Relaxed crystal structures

Y4C7 (P21/c), relaxed in HSE06:
{"group": "P2_1/c", "cell": {"a": 3.697, "b": 12.583, "c": 13.751, "beta": 98.78}, "sites": [["Y", "4e", 0.1243, 0.0393, 0.3814], ["Y", "4e", 0.1316, 0.1955, 0.79], ["Y", "4e", 0.2635, 0.7368, 0.4929], ["Y", "4e", 0.3014, 0.0147, 0.1074], ["C", "4e", 0.1662, 0.6405, 0.324], ["C", "4e", 0.2082, 0.1167, 0.9501], ["C", "4e", 0.2455, 0.11, 0.5483], ["C", "4e", 0.3029, 0.6517, 0.2431], ["C", "4e", 0.3752, 0.6712, 0.1523], ["C", "4e", 0.4118, 0.5833, 0.7716], ["C", "4e", 0.414, 0.1041, 0.6394]]}

BaB2C8 (Amm2), relaxed in HSE06:
{"group": "Amm2", "cell": {"a": 5.234, "b": 12.735, "c": 4.436}, "sites": [["Ba", "2a", 0, 0, 0], ["C", "2b", 0.5, 0, 0.3997], ["C", "2b", 0.5, 0, 0.7204], ["B", "4e", 0.5, 0.103, 0.2285], ["C", "4e", 0.5, 0.0996, 0.8818], ["C", "4e", 0.5, 0.2054, 0.4013], ["C", "4e", 0.5, 0.1997, 0.7267]]}

BaB2C8 (C2/c), relaxed in HSE06:
{"group": "C2/c", "cell": {"a": 12.72, "b": 4.442, "c": 11.511, "beta": 115.72}, "sites": [["Ba", "4a", 0, 0, 0], ["C", "4e", 0, 0.8065, 0.25], ["C", "4e", 0, 0.1268, 0.25], ["B", "8f", 0.1044, 0.6322, 0.2557], ["C", "8f", 0.1012, 0.2871, 0.2544], ["C", "8f", 0.2058, 0.8063, 0.2522], ["C", "8f", 0.2008, 0.1325, 0.2541]]}

BaB2C8 (Cc), relaxed in HSE06:
{"group": "Cc", "cell": {"a": 12.721, "b": 4.44, "c": 11.49, "beta": 115.57}, "sites": [["Ba", "4a", 0, 0.0542, 0], ["C", "4a", -0.001, 0.8081, 0.2477], ["C", "4a", 0.0007, 0.1282, 0.2521], ["B", "4a", 0.1037, 0.6338, 0.2544], ["B", "4a", 0.8946, 0.6335, 0.2425], ["C", "4a", 0.102, 0.2884, 0.257], ["C", "4a", 0.8997, 0.2888, 0.2484], ["C", "4a", 0.2054, 0.8077, 0.2519], ["C", "4a", 0.7938, 0.8078, 0.2474], ["C", "4a", 0.201, 0.1339, 0.2552], ["C", "4a", 0.7994, 0.134, 0.2471]]}

SrB2C8 (C2/c), relaxed in HSE06:
{"group": "C2/c", "cell": {"a": 12.728, "b": 4.44, "c": 10.844, "beta": 117.03}, "sites": [["Sr", "4a", 0, 0, 0], ["B", "8f", 0.1042, 0.3485, 0.2549], ["C", "4e", 0, 0.1741, 0.25], ["C", "4e", 0, 0.8531, 0.25], ["C", "8f", 0.1004, 0.3069, 0.7522], ["C", "8f", 0.2004, 0.1521, 0.753], ["C", "8f", 0.2053, 0.1741, 0.251]]}

SrB2C8 (Pnna), relaxed in HSE06:
{"group": "Pnna", "cell": {"a": 4.441, "b": 9.991, "c": 12.704}, "sites": [["Sr", "4c", 0.25, 0, 0.3203], ["C", "4d", 0.0727, 0.25, 0.25], ["C", "4d", 0.3941, 0.25, 0.25], ["B", "8e", 0.8984, 0.2417, 0.3524], ["C", "8e", 0.5538, 0.2402, 0.3495], ["C", "8e", 0.0732, 0.2301, 0.4548], ["C", "8e", 0.3988, 0.2325, 0.4492]]}

SrB2C8 (Ima2), relaxed in HSE06:
{"group": "Ima2", "cell": {"a": 9.98, "b": 12.707, "c": 4.441}, "sites": [["Sr", "4b", 0.25, 0.0719, 0.272], ["C", "4a", 0, 0, 0.1007], ["C", "4a", 0, 0, 0.422], ["B", "8c", 0.0078, 0.1025, 0.9264], ["C", "8c", 0.0099, 0.0995, 0.5818], ["C", "8c", 0.0193, 0.2047, 0.1011], ["C", "8c", 0.017, 0.1992, 0.4269]]}

BaB2C8 (Cm), relaxed in HSE06:
{"group": "Cm", "cell": {"a": 8.864, "b": 10.42, "c": 6.741, "beta": 109.1}, "sites": [["Ba", "2a", 0.34, 0, 0.16], ["Ba", "2a", 0.7793, 0, 0.7911], ["C", "4b", 0.2046, 0.2521, -0.0321], ["C", "4b", 0.3648, 0.2474, -0.0322], ["B", "4b", 0.1687, 0.2559, 0.1725], ["B", "4b", 0.0664, 0.251, 0.7634], ["C", "4b", 0.4947, 0.2494, 0.1667], ["C", "4b", 0.3951, 0.2439, 0.7688], ["C", "4b", 0.307, 0.2511, 0.3778], ["C", "4b", 0.1021, 0.25, 0.558], ["C", "4b", 0.4673, 0.2516, 0.3662], ["C", "4b", 0.2681, 0.246, 0.5696]]}

BaB2C8 (P21/c), relaxed in HSE06:
{"group": "P2_1/a", "cell": {"a": 8.866, "b": 10.42, "c": 6.741, "beta": 109.09}, "sites": [["Ba", "4e", 0.7796, 0.0001, 0.1833], ["C", "4e", 0.6544, 0.2523, 0.9956], ["C", "4e", 0.8147, 0.2476, 0.9956], ["B", "4e", 0.6185, 0.257, 0.2003], ["B", "4e", 0.5161, 0.2501, 0.7911], ["C", "4e", 0.9445, 0.2487, 0.1945], ["C", "4e", 0.8449, 0.2448, 0.7965], ["C", "4e", 0.7567, 0.252, 0.4055], ["C", "4e", 0.5518, 0.2495, 0.5858], ["C", "4e", 0.917, 0.2516, 0.394], ["C", "4e", 0.7178, 0.2466, 0.5973]]}
